Relaxed crystal structures

Ti3Co2Zn3 (R-3m), relaxed in r2SCAN:
{"group": "R-3m", "cell": {"a": 4.258, "c": 21.376}, "sites": [["Zn", "3a", 0, 0, 0], ["Co", "6c", 0, 0, 0.1282], ["Ti", "6c", 0, 0, 0.2449], ["Zn", "6c", 0, 0, 0.3731], ["Ti", "3b", 0, 0, 0.5]]}

La7Rh3 (P63mc), relaxed in PBEsol:
{"group": "P6_3mc", "cell": {"a": 9.967, "c": 6.464}, "sites": [["La", "2b", "1/3", "2/3", 0], ["La", "6c", 0.1247, 0.8753, 0.2367], ["La", "6c", 0.4626, 0.5374, 0.5313], ["Rh", "6c", 0.1869, 0.8131, 0.7704]]}
